Relaxed structures from a DFT study of these cases:
- tetraisopropoxohafnium adsorbed on β-Si3N4(0001) with 6.0 OH and 6.0 NH per nm²
- the reaction O-H* + Hf(OiPr)4 → O-Hf(OiPr)3* + iPrOH (Hf(OiPr)4 = tetraisopropoxohafnium) on β-Si3N4(0001) with 6.0 OH and 6.0 NH per nm²
- the reaction N-H* + Hf(OiPr)4 → N-Hf(OiPr)3* + iPrOH (Hf(OiPr)4 = tetraisopropoxohafnium) on β-Si3N4(0001) with 6.0 OH and 6.0 NH per nm²

They can include metastable forms and reference structures, such as a clean host or a free molecule. Learned potentials proposed many of the starting structures, and made any amorphous part.

A slab (C12H64HfN60O13Si45), relaxed in r2SCAN+rVV10 with the first 60 atoms held:
195
Lattice="13.1581 0 0 -6.5791 11.3953 0 0 0 30" pbc="T T F"
H 10.907 0.976 6
H 6.859 1.361 6
H 1.971 1.461 6
H 4.328 4.775 6
H 0.28 5.159 6
H 8.55 5.26 6
H -2.251 8.573 6
H 6.859 8.958 6
H 1.971 9.058 6
H 4.546 1.866 6.36
H -0.657 2.727 6.36
H 9.268 3.005 6.359
H -2.033 5.664 6.36
H 5.922 6.525 6.36
H 2.69 6.803 6.359
H 4.546 9.463 6.36
H -0.657 10.323 6.36
H -3.89 10.602 6.359
N 8.772 0 7.197
Si 10.487 0.212 7.197
Si 7.731 1.378 7.197
Si 1.52 2.207 7.197
N -0.203 2.392 7.197
N 4.609 2.426 7.197
N 8.752 2.779 7.197
N 2.193 3.798 7.197
Si 3.908 4.011 7.197
Si 1.152 5.177 7.197
Si 8.099 6.006 7.197
N -1.97 6.225 7.197
N 6.376 6.19 7.197
N 2.173 6.577 7.197
N -4.386 7.597 7.197
Si -2.672 7.809 7.197
Si 7.731 8.975 7.197
Si 1.52 9.804 7.197
N -0.203 9.989 7.197
N 4.609 10.023 7.197
N -4.406 10.375 7.197
N 4.386 0 8.649
N 10.985 1.02 8.649
N 1.97 1.372 8.649
N 6.782 1.406 8.649
Si 5.059 1.591 8.649
Si -1.152 2.42 8.649
Si 9.251 3.586 8.649
N -2.193 3.798 8.649
N 4.406 4.818 8.649
N 0.203 5.205 8.649
N 8.549 5.171 8.649
Si -1.52 5.39 8.649
Si 5.427 6.218 8.649
Si 2.672 7.384 8.649
N 4.386 7.597 8.649
N -2.173 8.617 8.649
N 1.97 8.969 8.649
N 6.782 9.003 8.649
Si 5.059 9.188 8.649
Si -1.152 10.017 8.649
Si -3.908 11.183 8.649
Si 10.485 0.203 10.098
Si 7.739 1.39 10.097
Si 1.503 2.211 10.096
N -0.221 2.396 10.097
N 4.613 2.409 10.102
N 8.754 2.797 10.099
N 2.194 3.799 10.129
Si 3.915 3.999 10.103
Si 1.162 5.192 10.101
Si 8.082 6.007 10.098
N -1.961 6.208 10.101
N 6.357 6.194 10.102
N 2.192 6.588 10.1
N -4.382 7.594 10.117
Si -2.662 7.794 10.096
Si 7.739 8.978 10.101
Si 1.508 9.804 10.099
N -0.218 9.993 10.096
N 4.62 10.013 10.102
N -4.392 10.382 10.098
N 2.187 11.393 10.109
N 10.949 1.026 11.537
N 1.956 1.373 11.546
N 6.798 1.431 11.549
N -2.156 8.594 11.545
N 1.946 8.968 11.548
Si -3.897 11.199 11.546
Si 5.082 1.59 11.566
Si -1.185 2.409 11.55
Si 9.234 3.607 11.564
N 4.418 4.79 11.56
N 0.223 5.226 11.553
N 8.513 5.179 11.554
Si -1.497 5.38 11.562
Si 5.412 6.211 11.567
Si 2.674 7.404 11.565
N 6.809 9.006 11.56
Si 5.085 9.202 11.574
Si -1.149 10.002 11.561
N 10.951 3.806 11.651
N 4.394 7.605 11.662
N -2.183 11.394 11.659
N -0.17 2.431 12.911
N 4.603 10.1 12.936
Si 10.48 0.242 13.022
Si 7.734 1.357 13.012
Si 1.501 2.217 12.992
N 4.565 2.441 12.974
N 8.741 2.75 12.98
Si 3.888 4.015 13.028
Si 1.149 5.147 13.025
Si 8.12 6.03 13.017
N -2.005 6.237 12.971
N 6.414 6.239 12.977
N 2.192 6.511 12.957
Si -2.673 7.814 13.006
Si 7.732 8.968 13.026
Si 1.562 9.814 13.02
N -0.154 10.015 12.965
N -4.374 10.343 12.978
N 8.773 0.006 13.116
N -4.369 7.608 13.133
N 2.19 3.777 13.189
H 9.521 2.639 13.63
H -2.477 5.616 13.628
H 2.947 6.452 13.639
H 6.095 6.939 13.645
H -3.57 10.189 13.591
H -0.452 10.74 13.619
H 4.169 1.822 13.678
H -0.568 2.863 13.738
H 4.668 9.58 13.803
H 1.866 0.274 13.937
H 8.463 4.246 14.227
H 5.276 5.219 14.206
H -0.556 5.795 14.217
H -1.281 9.016 14.181
O 10.827 1.124 14.335
O 1.892 1.228 14.266
O 6.765 1.289 14.327
H 6.076 1.968 14.335
O 4.367 4.892 14.321
O 0.181 5.172 14.335
O 8.639 5.198 14.325
H 1.839 8.039 14.267
O -2.192 8.688 14.302
O 2.03 8.986 14.341
O 6.758 8.983 14.328
H 11.702 1.264 14.756
H 7.068 9.614 15.032
H -1.662 3.547 15.642
O -0.331 2.022 15.926
H -4.133 8.812 15.907
H 5.371 3.275 16.093
O -5.152 10.579 16.07
Hf 1.355 1.143 16.527
C -1.2 3.013 16.488
H -2.524 10.605 16.486
O 3.007 2.161 16.622
H 5.587 1.631 16.742
H 10.293 1.647 16.697
H 0.402 4.439 16.707
C -4.389 9.533 16.692
C 5.316 2.657 16.993
H 3.486 4.739 16.961
C 10.866 2.345 17.306
C -0.399 4.008 17.307
H 6.994 8.468 17.296
C -3.097 10.091 17.261
C 3.907 2.722 17.558
H 6.044 3.037 17.713
H 10.184 3.096 17.712
H -1.04 4.821 17.657
C 7.92 8.836 17.739
H -2.475 9.289 17.662
C 3.49 4.147 17.879
H 11.316 1.799 18.137
H -3.303 10.798 18.072
H 0.026 3.509 18.182
H 8.458 7.984 18.161
H 2.489 4.165 18.312
O 1.054 0.99 18.414
H 3.871 2.118 18.479
H -5.489 9.527 18.546
H 4.182 4.604 18.589
H 5.907 10.815 19.606
C 1.037 0.73 19.797
H -4.819 11.32 19.995
H 12.09 1.068 20.116
C 12.814 0.258 20.222
H 2.459 2.296 20.255
H 0.762 2.784 20.391
C 1.467 1.968 20.568
H 6.243 11.336 21.266
H 1.491 1.762 21.64

A slab (C12H64HfN60O13Si45), relaxed in r2SCAN+rVV10 with the first 60 atoms held:
195
Lattice="13.1581 0 0 -6.5791 11.3953 0 0 0 30" pbc="T T F"
H 10.907 0.976 6
H 6.859 1.361 6
H 1.971 1.461 6
H 4.328 4.775 6
H 0.28 5.159 6
H 8.55 5.26 6
H -2.251 8.573 6
H 6.859 8.958 6
H 1.971 9.058 6
H 4.546 1.866 6.36
H -0.657 2.727 6.36
H 9.268 3.005 6.359
H -2.033 5.664 6.36
H 5.922 6.525 6.36
H 2.69 6.803 6.359
H 4.546 9.463 6.36
H -0.657 10.323 6.36
H -3.89 10.602 6.359
N 8.772 0 7.197
Si 10.487 0.212 7.197
Si 7.731 1.378 7.197
Si 1.52 2.207 7.197
N -0.203 2.392 7.197
N 4.609 2.426 7.197
N 8.752 2.779 7.197
N 2.193 3.798 7.197
Si 3.908 4.011 7.197
Si 1.152 5.177 7.197
Si 8.099 6.006 7.197
N -1.97 6.225 7.197
N 6.376 6.19 7.197
N 2.173 6.577 7.197
N -4.386 7.597 7.197
Si -2.672 7.809 7.197
Si 7.731 8.975 7.197
Si 1.52 9.804 7.197
N -0.203 9.989 7.197
N 4.609 10.023 7.197
N -4.406 10.375 7.197
N 4.386 0 8.649
N 10.985 1.02 8.649
N 1.97 1.372 8.649
N 6.782 1.406 8.649
Si 5.059 1.591 8.649
Si -1.152 2.42 8.649
Si 9.251 3.586 8.649
N -2.193 3.798 8.649
N 4.406 4.818 8.649
N 0.203 5.205 8.649
N 8.549 5.171 8.649
Si -1.52 5.39 8.649
Si 5.427 6.218 8.649
Si 2.672 7.384 8.649
N 4.386 7.597 8.649
N -2.173 8.617 8.649
N 1.97 8.969 8.649
N 6.782 9.003 8.649
Si 5.059 9.188 8.649
Si -1.152 10.017 8.649
Si -3.908 11.183 8.649
Si 10.485 0.204 10.102
Si 7.739 1.392 10.098
Si 1.512 2.213 10.098
N -0.218 2.388 10.102
N 4.623 2.415 10.099
N 8.765 2.793 10.102
N 2.194 3.804 10.109
Si 3.913 3.998 10.098
Si 1.157 5.187 10.099
Si 8.084 6.005 10.102
N -1.969 6.203 10.1
N 6.358 6.196 10.102
N 2.184 6.587 10.096
N -4.386 7.596 10.13
Si -2.663 7.793 10.101
Si 7.742 8.988 10.095
Si 1.501 9.804 10.096
N -0.223 9.989 10.101
N 4.607 10.007 10.098
N -4.393 10.388 10.096
N 2.188 11.393 10.117
N 1.992 1.399 11.536
N 4.42 4.791 11.55
N 0.215 5.225 11.548
N 1.941 8.965 11.545
N 6.79 9.014 11.543
Si 5.068 9.169 11.545
N 10.974 0.995 11.561
N 6.808 1.433 11.554
Si 5.086 1.595 11.564
Si -1.153 2.391 11.573
Si 9.251 3.603 11.566
N 8.518 5.174 11.56
Si -1.504 5.378 11.566
Si 5.415 6.198 11.567
Si 2.657 7.389 11.561
N -2.165 8.589 11.553
Si -1.171 10.001 11.562
Si -3.9 11.216 11.55
N 4.399 0.008 11.651
N 10.968 3.788 11.661
N 4.379 7.588 11.658
N -0.135 2.362 12.935
N -4.389 10.326 12.911
Si 10.481 0.213 13.026
Si 7.742 1.347 13.016
Si 1.547 2.199 13.02
N 4.589 2.449 12.981
N 8.776 2.72 12.977
Si 3.887 4.018 13.013
Si 1.139 5.134 13.021
Si 8.112 6.02 13.029
N -2.034 6.243 12.959
N 6.411 6.22 12.974
N 2.171 6.52 12.965
Si -2.696 7.827 13.026
Si 7.748 8.984 12.988
Si 1.524 9.803 13.006
N -0.176 10.013 12.971
N 4.566 10.01 12.978
N 2.198 3.793 13.117
N 2.195 11.375 13.133
N 8.755 7.609 13.187
H 4.102 1.828 13.629
H 9.543 2.645 13.644
H -2.464 5.618 13.639
H 2.946 6.417 13.62
H 4.029 9.391 13.59
H -0.477 10.732 13.628
H 6.073 6.869 13.683
H -3.813 10.452 13.737
H -0.618 2.563 13.803
H 5.88 9.642 13.928
H 6.023 1.942 14.224
H 8.466 4.213 14.199
H 1.869 7.999 14.184
H -1.287 8.981 14.224
O 10.984 1.045 14.33
O 6.761 1.315 14.324
O 2.133 1.45 14.332
O 4.312 4.89 14.33
O 0.188 5.143 14.342
H 5.244 5.145 14.345
O 8.635 5.164 14.318
H -0.537 5.781 14.268
O -2.196 8.654 14.337
O 2.042 8.952 14.302
O 6.692 9.139 14.258
H 1.803 0.626 14.747
H 11.37 0.462 15.035
H -2.714 11.096 15.667
H 3.113 10.646 15.944
O -4.693 10.665 15.936
H 6.753 5.032 16.093
O 5.153 10.542 16.084
H 3.756 8.3 16.392
O 6.971 7.655 16.54
Hf 6.879 9.604 16.514
C -3.412 10.957 16.508
H 2.809 1.69 16.673
H -2.925 8.872 16.744
C 3.866 10.432 16.713
H 5.25 5.679 16.793
H 9 5.977 16.829
C 6.286 5.412 17.006
C 3.644 9.015 17.21
C 3.098 0.852 17.307
C -2.926 9.785 17.34
H 10.456 1.08 17.397
C 7.064 6.619 17.501
H 2.637 8.903 17.617
H 6.289 4.611 17.749
H -1.909 9.963 17.696
C 10.337 0.077 17.812
H 4.069 1.073 17.756
C 8.523 6.286 17.762
H 4.36 8.766 17.999
H 2.36 0.75 18.105
H -4.105 7.157 18.152
H -3.572 9.65 18.212
H 9.365 0.022 18.305
H 6.607 6.969 18.44
O 6.939 9.815 18.424
H 8.611 5.475 18.489
H 4.541 11.311 18.556
C 7.141 9.598 19.802
H 7.901 8.809 19.91
H 5.487 8.211 19.985
H -4.542 11.166 20.027
H 0.367 0.287 20.307
H 5.082 9.889 20.38
C 5.855 9.122 20.459
C -5.499 10.869 20.456
H 6.025 8.912 21.517
H -5.361 10.719 21.528

A slab (C12H64HfN60O13Si45), relaxed in r2SCAN+rVV10 with the first 60 atoms held:
195
Lattice="13.1581 0 0 -6.5791 11.3953 0 0 0 30" pbc="T T F"
H 10.907 0.976 6
H 6.859 1.361 6
H 1.971 1.461 6
H 4.328 4.775 6
H 0.28 5.159 6
H 8.55 5.26 6
H -2.251 8.573 6
H 6.859 8.958 6
H 1.971 9.058 6
H 4.546 1.866 6.36
H -0.657 2.727 6.36
H 9.268 3.005 6.359
H -2.033 5.664 6.36
H 5.922 6.525 6.36
H 2.69 6.803 6.359
H 4.546 9.463 6.36
H -0.657 10.323 6.36
H -3.89 10.602 6.359
N 8.772 0 7.197
Si 10.487 0.212 7.197
Si 7.731 1.378 7.197
Si 1.52 2.207 7.197
N -0.203 2.392 7.197
N 4.609 2.426 7.197
N 8.752 2.779 7.197
N 2.193 3.798 7.197
Si 3.908 4.011 7.197
Si 1.152 5.177 7.197
Si 8.099 6.006 7.197
N -1.97 6.225 7.197
N 6.376 6.19 7.197
N 2.173 6.577 7.197
N -4.386 7.597 7.197
Si -2.672 7.809 7.197
Si 7.731 8.975 7.197
Si 1.52 9.804 7.197
N -0.203 9.989 7.197
N 4.609 10.023 7.197
N -4.406 10.375 7.197
N 4.386 0 8.649
N 10.985 1.02 8.649
N 1.97 1.372 8.649
N 6.782 1.406 8.649
Si 5.059 1.591 8.649
Si -1.152 2.42 8.649
Si 9.251 3.586 8.649
N -2.193 3.798 8.649
N 4.406 4.818 8.649
N 0.203 5.205 8.649
N 8.549 5.171 8.649
Si -1.52 5.39 8.649
Si 5.427 6.218 8.649
Si 2.672 7.384 8.649
N 4.386 7.597 8.649
N -2.173 8.617 8.649
N 1.97 8.969 8.649
N 6.782 9.003 8.649
Si 5.059 9.188 8.649
Si -1.152 10.017 8.649
Si -3.908 11.183 8.649
N 8.772 0.006 10.111
Si 10.49 0.201 10.095
Si 7.736 1.39 10.1
Si 1.505 2.208 10.102
N -0.221 2.403 10.101
N 4.606 2.401 10.099
N 8.764 2.79 10.098
N 2.19 3.8 10.134
Si 3.914 3.994 10.1
Si 1.159 5.193 10.105
Si 8.081 6.006 10.095
N -1.969 6.206 10.103
N 6.357 6.187 10.1
N 2.186 6.591 10.097
N 8.767 7.594 10.11
Si -2.673 7.797 10.096
Si 7.742 8.989 10.095
Si 1.511 9.81 10.099
N -0.219 9.983 10.104
N 4.621 10.015 10.095
N -4.394 10.392 10.102
N 10.996 0.999 11.546
N 6.792 1.426 11.549
N 8.519 5.168 11.545
Si 2.692 7.422 11.544
N -2.182 8.583 11.55
N 1.992 8.995 11.539
N 6.806 9.034 11.546
N 1.938 1.379 11.561
Si 5.071 1.571 11.562
Si -1.169 2.408 11.56
Si 9.234 3.595 11.564
N 4.415 4.786 11.551
N 0.216 5.233 11.569
Si -1.508 5.383 11.561
Si 5.409 6.2 11.56
N 4.409 7.608 11.638
Si 5.089 9.194 11.556
Si -1.153 9.977 11.577
Si -3.911 11.199 11.57
N 10.958 3.8 11.666
N -2.189 11.375 11.666
N 4.525 2.428 12.948
N 2.232 6.536 12.91
N -0.13 9.94 12.945
Si 10.466 0.22 13.007
Si 7.718 1.339 13.019
Si 1.531 2.232 13.026
N -0.173 2.434 12.969
N 8.746 2.725 12.969
Si 3.883 4.02 13.022
Si 1.183 5.224 13.018
Si 8.099 6.008 13.004
N -2.009 6.226 13.005
N 6.398 6.209 12.973
Si -2.699 7.822 13.019
Si 7.732 8.95 13.01
Si 1.558 9.792 13.025
N 4.589 10.049 12.968
N -4.4 10.327 12.979
N 8.758 7.58 13.103
N 2.197 11.393 13.125
N 2.17 3.823 13.203
H 4.099 1.805 13.632
H 9.518 2.63 13.63
H -2.569 5.609 13.601
H 6.099 6.932 13.628
H 4.107 9.428 13.621
H -3.629 10.236 13.642
H -0.515 3.107 13.652
H 2.8 6.654 13.743
H -0.587 10.277 13.784
H -0.689 5.848 13.951
H 1.859 0.434 14.225
H 11.844 1.383 14.247
H 8.46 4.228 14.228
H 5.333 5.154 14.175
H 6.019 9.537 14.23
O 10.923 1.087 14.317
O 6.756 1.331 14.336
O 2.032 1.385 14.331
H 6.032 1.971 14.265
O 4.433 4.815 14.326
O 8.639 5.181 14.308
O 0.169 5.459 14.316
O -2.302 8.717 14.299
O 6.751 8.903 14.317
O 2.182 9.071 14.343
H 1.941 8.206 14.722
H -1.588 8.405 14.925
H -1.71 3.777 15.235
H 4.201 6.856 15.617
O 2.185 6.685 15.859
H -1.125 10.118 15.997
H 0.396 2.819 16.147
O -0.545 8.162 16.079
C -1.543 3.78 16.331
H -0.946 1.693 16.448
C 3.483 6.814 16.448
Hf 0.32 6.437 16.535
H 3.381 8.969 16.637
H 9.817 2.631 16.662
C -0.548 2.683 16.682
H 3.647 4.682 16.702
O -1.018 5.027 16.693
H 1.246 10.068 16.655
H 9.594 4.392 16.756
C -0.799 9.406 16.767
C 10.266 3.568 16.998
H -2.819 8.821 17.242
C 3.793 5.589 17.289
C 3.607 8.097 17.252
C 0.464 9.942 17.404
H 4.829 5.611 17.634
H 4.627 8.199 17.63
H -0.339 2.719 17.753
C -1.934 9.204 17.752
H 0.265 10.915 17.857
H 10.39 3.526 18.083
H 2.922 8.081 18.102
H 3.141 5.566 18.166
H 0.82 9.262 18.18
H -2.192 10.148 18.237
O 0.718 6.634 18.392
H -1.635 8.49 18.522
H 1.28 4.199 19.297
H -0.426 4.559 19.606
C 0.864 6.272 19.746
C 0.597 4.786 19.915
H 1.905 6.486 20.032
H -1.102 6.905 20.35
H 0.126 8.18 20.443
C -0.061 7.117 20.604
H 0.727 4.484 20.956
H 0.089 6.896 21.662

A slab (C12H64HfN60O13Si45), relaxed in r2SCAN+rVV10 with the first 60 atoms held:
195
Lattice="13.1581 0 0 -6.5791 11.3953 0 0 0 30" pbc="T T F"
H 10.907 0.976 6
H 6.859 1.361 6
H 1.971 1.461 6
H 4.328 4.775 6
H 0.28 5.159 6
H 8.55 5.26 6
H -2.251 8.573 6
H 6.859 8.958 6
H 1.971 9.058 6
H 4.546 1.866 6.36
H -0.657 2.727 6.36
H 9.268 3.005 6.359
H -2.033 5.664 6.36
H 5.922 6.525 6.36
H 2.69 6.803 6.359
H 4.546 9.463 6.36
H -0.657 10.323 6.36
H -3.89 10.602 6.359
N 8.772 0 7.197
Si 10.487 0.212 7.197
Si 7.731 1.378 7.197
Si 1.52 2.207 7.197
N -0.203 2.392 7.197
N 4.609 2.426 7.197
N 8.752 2.779 7.197
N 2.193 3.798 7.197
Si 3.908 4.011 7.197
Si 1.152 5.177 7.197
Si 8.099 6.006 7.197
N -1.97 6.225 7.197
N 6.376 6.19 7.197
N 2.173 6.577 7.197
N -4.386 7.597 7.197
Si -2.672 7.809 7.197
Si 7.731 8.975 7.197
Si 1.52 9.804 7.197
N -0.203 9.989 7.197
N 4.609 10.023 7.197
N -4.406 10.375 7.197
N 4.386 0 8.649
N 10.985 1.02 8.649
N 1.97 1.372 8.649
N 6.782 1.406 8.649
Si 5.059 1.591 8.649
Si -1.152 2.42 8.649
Si 9.251 3.586 8.649
N -2.193 3.798 8.649
N 4.406 4.818 8.649
N 0.203 5.205 8.649
N 8.549 5.171 8.649
Si -1.52 5.39 8.649
Si 5.427 6.218 8.649
Si 2.672 7.384 8.649
N 4.386 7.597 8.649
N -2.173 8.617 8.649
N 1.97 8.969 8.649
N 6.782 9.003 8.649
Si 5.059 9.188 8.649
Si -1.152 10.017 8.649
Si -3.908 11.183 8.649
N 8.772 0 10.129
Si 10.495 0.197 10.1
Si 7.74 1.392 10.101
Si 1.503 2.209 10.095
N -0.22 2.394 10.098
N 4.61 2.407 10.102
N 8.762 2.793 10.099
N 2.191 3.798 10.114
Si 3.909 3.999 10.101
Si 1.162 5.192 10.097
Si 8.088 6.013 10.097
N -1.959 6.213 10.098
N 6.359 6.189 10.1
N 2.187 6.592 10.102
N -4.386 7.604 10.113
Si -2.667 7.796 10.096
Si 7.736 8.989 10.1
Si 1.506 9.805 10.102
N -0.221 9.995 10.101
N 4.609 10.001 10.1
N -4.396 10.388 10.099
N 10.998 0.991 11.549
N 1.945 1.376 11.546
N 8.559 5.196 11.539
N -2.157 8.586 11.549
N 6.796 1.42 11.56
Si 5.073 1.573 11.552
Si -1.17 2.406 11.558
Si 9.256 3.619 11.553
N -2.18 3.806 11.641
N 4.409 4.785 11.558
N 0.229 5.237 11.551
Si -1.493 5.388 11.558
Si 5.422 6.191 11.569
Si 2.67 7.405 11.566
N 1.937 8.975 11.56
N 6.794 9.029 11.55
Si 5.073 9.18 11.567
Si -1.167 9.998 11.561
Si -3.923 11.195 11.564
N 4.388 7.589 11.663
N -2.2 11.388 11.66
N 8.787 2.728 12.919
N 6.436 6.188 12.938
Si 10.463 0.237 13.025
Si 7.759 1.397 13.012
Si 1.531 2.221 13.006
N -0.168 2.431 12.962
N 4.573 2.412 12.991
Si 3.907 4.011 13.03
Si 1.165 5.154 13.013
Si 8.123 6.004 13.015
N -2.007 6.234 12.972
N 2.193 6.529 12.977
Si -2.69 7.809 13.01
Si 7.722 8.941 13.019
Si 1.531 9.822 13.028
N -0.174 10.026 12.971
N 4.541 10.041 12.961
N -4.409 10.325 12.97
N 2.203 3.793 13.125
N -4.381 7.597 13.129
N 8.757 0.012 13.186
H 4.03 1.802 13.609
H -0.474 3.145 13.624
H -2.461 5.607 13.635
H 2.961 6.458 13.643
H 4.101 9.419 13.638
H -3.639 10.235 13.633
H -0.512 10.707 13.648
H 9.338 2.92 13.748
H 6.009 6.641 13.738
H 5.883 2.021 13.923
H 1.869 0.433 14.223
H 11.899 1.4 14.171
H -0.547 5.75 14.235
H 1.85 8.025 14.23
O 10.992 1.076 14.313
O 2.053 1.385 14.306
O 6.714 1.577 14.29
O 4.368 4.836 14.349
O 0.186 5.118 14.32
O 8.657 5.183 14.314
O -2.226 8.663 14.322
O 6.76 8.923 14.337
H -1.308 8.968 14.251
O 2.027 8.975 14.332
H 6.036 9.565 14.272
H 5.219 4.583 14.773
H 7.977 4.658 14.8
H -2.154 11.225 15.121
O 6.634 4.169 15.835
H 6.529 6.217 15.844
H -0.01 10.472 16.12
H 3.864 10.979 16.155
C -2.001 11.351 16.21
O 5.021 1.274 16.432
O 8.401 1.312 16.482
H 2.542 0.515 16.629
H 10.945 2.056 16.644
Hf 6.703 2.248 16.564
C 6.557 5.409 16.589
H -1.294 9.329 16.574
H -3.75 10.153 16.621
C -0.945 10.357 16.677
H 4.401 5.303 16.786
H 8.699 5.591 16.828
H 2.487 10.202 16.949
C -3.334 11.125 16.902
C 3.302 10.913 17.087
C 5.281 5.463 17.41
C 7.799 5.599 17.442
C 9.341 0.886 17.463
C 10.434 1.932 17.6
H -0.727 10.539 17.734
H 10.006 2.891 17.898
H 5.19 6.442 17.885
H 3.965 10.538 17.871
H 7.75 6.562 17.955
H -3.199 11.142 17.986
H 5.3 4.704 18.193
H 7.864 4.809 18.193
H 8.814 0.806 18.425
H 11.166 1.633 18.354
O 6.719 2.609 18.445
H 4.203 2.559 19.24
H 4.94 1.014 19.671
C 6.292 2.683 19.784
C 4.906 2.077 19.921
H 6.246 3.748 20.056
H 7.363 0.936 20.445
H 8.298 2.438 20.543
C 7.308 2.001 20.684
H 4.536 2.182 20.943
H 7.025 2.106 21.733

A slab (C12H64HfN60O13Si45), relaxed in r2SCAN+rVV10 with the first 60 atoms held:
195
Lattice="13.1581 0 0 -6.5791 11.3953 0 0 0 30" pbc="T T F"
H 10.907 0.976 6
H 6.859 1.361 6
H 1.971 1.461 6
H 4.328 4.775 6
H 0.28 5.159 6
H 8.55 5.26 6
H -2.251 8.573 6
H 6.859 8.958 6
H 1.971 9.058 6
H 4.546 1.866 6.36
H -0.657 2.727 6.36
H 9.268 3.005 6.359
H -2.033 5.664 6.36
H 5.922 6.525 6.36
H 2.69 6.803 6.359
H 4.546 9.463 6.36
H -0.657 10.323 6.36
H -3.89 10.602 6.359
N 8.772 0 7.197
Si 10.487 0.212 7.197
Si 7.731 1.378 7.197
Si 1.52 2.207 7.197
N -0.203 2.392 7.197
N 4.609 2.426 7.197
N 8.752 2.779 7.197
N 2.193 3.798 7.197
Si 3.908 4.011 7.197
Si 1.152 5.177 7.197
Si 8.099 6.006 7.197
N -1.97 6.225 7.197
N 6.376 6.19 7.197
N 2.173 6.577 7.197
N -4.386 7.597 7.197
Si -2.672 7.809 7.197
Si 7.731 8.975 7.197
Si 1.52 9.804 7.197
N -0.203 9.989 7.197
N 4.609 10.023 7.197
N -4.406 10.375 7.197
N 4.386 0 8.649
N 10.985 1.02 8.649
N 1.97 1.372 8.649
N 6.782 1.406 8.649
Si 5.059 1.591 8.649
Si -1.152 2.42 8.649
Si 9.251 3.586 8.649
N -2.193 3.798 8.649
N 4.406 4.818 8.649
N 0.203 5.205 8.649
N 8.549 5.171 8.649
Si -1.52 5.39 8.649
Si 5.427 6.218 8.649
Si 2.672 7.384 8.649
N 4.386 7.597 8.649
N -2.173 8.617 8.649
N 1.97 8.969 8.649
N 6.782 9.003 8.649
Si 5.059 9.188 8.649
Si -1.152 10.017 8.649
Si -3.908 11.183 8.649
Si 10.493 0.202 10.1
Si 7.739 1.381 10.099
Si 1.501 2.209 10.101
N -0.223 2.402 10.1
N 4.616 2.41 10.098
N 8.757 2.791 10.101
N 2.193 3.799 10.131
Si 3.914 3.996 10.098
Si 1.159 5.189 10.1
Si 8.092 6.012 10.099
N -1.965 6.208 10.101
N 6.363 6.199 10.097
N 2.187 6.588 10.1
N -4.386 7.603 10.116
Si -2.664 7.796 10.098
Si 7.739 8.992 10.096
Si 1.505 9.806 10.098
N -0.221 9.983 10.099
N 4.613 10.008 10.096
N -4.397 10.393 10.102
N 2.198 11.391 10.112
N 6.795 1.37 11.539
N 4.411 4.807 11.549
Si 5.41 6.219 11.547
N 1.937 8.968 11.55
N 6.794 9.03 11.546
N 10.997 0.998 11.55
N 1.943 1.381 11.555
Si 5.085 1.57 11.553
Si -1.17 2.411 11.567
Si 9.226 3.598 11.572
N 0.221 5.231 11.555
N 8.536 5.191 11.554
Si -1.508 5.38 11.565
Si 2.663 7.405 11.56
N -2.162 8.583 11.553
Si 5.072 9.197 11.562
Si -1.163 9.995 11.564
Si -3.912 11.208 11.564
N 10.955 3.8 11.661
N 4.383 7.606 11.659
N -2.194 11.382 11.653
N 4.564 2.44 12.917
N 8.693 2.729 12.933
Si 10.456 0.242 13.023
Si 7.709 1.355 13.024
Si 1.549 2.222 13.027
N -0.154 2.442 12.958
Si 3.914 3.995 13.002
Si 1.156 5.156 13.02
Si 8.11 6.009 13.018
N -2.029 6.235 12.976
N 6.394 6.234 12.975
N 2.187 6.529 12.97
Si -2.701 7.817 13.016
Si 7.728 8.97 13.008
Si 1.533 9.814 13.016
N -0.176 9.997 12.98
N 4.561 10.05 12.967
N -4.401 10.341 12.973
N 8.757 7.606 13.131
N 2.186 11.388 13.125
N 2.215 3.81 13.194
H -0.483 3.124 13.639
H -2.481 5.609 13.641
H 2.952 6.465 13.639
H 6.129 7.003 13.594
H 4.082 9.429 13.62
H -3.627 10.243 13.63
H -0.469 10.73 13.628
H 4.398 1.882 13.747
H 9.106 3.053 13.8
H 5.397 5.292 13.95
H 1.839 0.424 14.225
H -0.584 5.76 14.193
H -1.328 9.01 14.222
H 5.995 9.566 14.194
O 10.942 1.061 14.343
O 6.769 1.222 14.338
O 2.011 1.374 14.34
H 11.857 1.37 14.267
O 4.556 4.843 14.277
O 0.154 5.136 14.31
O 8.598 5.151 14.309
H 1.854 8.036 14.255
O -2.239 8.68 14.325
O 6.734 8.939 14.306
O 2.06 8.982 14.324
H 6.219 1.916 14.76
H 7.897 5.112 15.015
H 4.334 0.633 15.702
H 1.787 6.259 15.831
O 5.01 2.549 15.921
O 6.622 5.482 16.044
H 7.772 7.172 15.963
C 4.582 1.321 16.526
Hf 4.992 4.436 16.581
H 6.584 0.532 16.733
H 2.552 2.018 16.733
C 7.268 6.57 16.73
H 5.505 7.807 16.69
O 3.356 5.404 16.801
C 2.12 6.073 16.862
H 0.993 4.243 16.981
H 3.018 8.03 17.054
H 9.04 5.414 17.156
C 3.326 1.557 17.347
C 5.707 0.722 17.351
C 6.237 7.447 17.415
C 1.088 5.181 17.529
H 0.11 5.668 17.543
C 2.282 7.409 17.566
H 1.334 7.951 17.578
H 2.937 0.612 17.734
C 8.308 6.022 17.69
H -1.192 11.173 17.799
H 6.715 8.316 17.872
H 5.983 1.411 18.15
H 3.551 2.205 18.199
H 8.839 6.839 18.184
H 5.712 6.894 18.201
O 5.453 4.149 18.425
H 7.83 5.399 18.449
H 1.387 4.965 18.557
H 2.609 7.26 18.598
C 5.463 4.335 19.819
H 3.676 5.543 19.793
H 6.123 5.19 20.037
H 7.022 2.869 20.103
H 3.39 3.829 20.118
H 5.381 2.243 20.331
C 4.065 4.667 20.312
C 6.033 3.103 20.5
H 4.069 4.867 21.385
H 6.119 3.263 21.576
